Relaxed surfaces of BN (P63/mmc)

Miller indices refer to the conventional cell with roughly a = 2.5 Å, c = 7.4 Å. A slab's termination, or an adsorbate's site, needn't be the most stable one. Unless it was free, the lattice is the bulk crystal's, which may come from another functional.

A (0001) slab (4 B and 4 N atoms), relaxed in r2SCAN+rVV10:
8
Lattice="2.4993 0 0 -1.2496 2.1644 0 0 0 23.6889" pbc="T T F"
N 0 0 6.588
B 1.25 0.721 6.588
N 0 0 10.093
B 0 1.443 10.093
N 0 0 13.596
B 1.25 0.721 13.596
N 0 0 17.101
B 0 1.443 17.101
